Relaxed structures from a DFT study of HfB12 (Fm-3m)

They can include metastable forms and reference structures, such as a clean host or a free molecule. Learned potentials proposed many of the starting structures, and made any amorphous part.

A crystal (HfB12), relaxed in rev-vdW-DF2:
{"group": "Fm-3m", "cell": {"a": 7.374}, "sites": [["B", "48i", 0, 0.1698, 0.3302], ["Hf", "4a", 0, 0, 0]]}
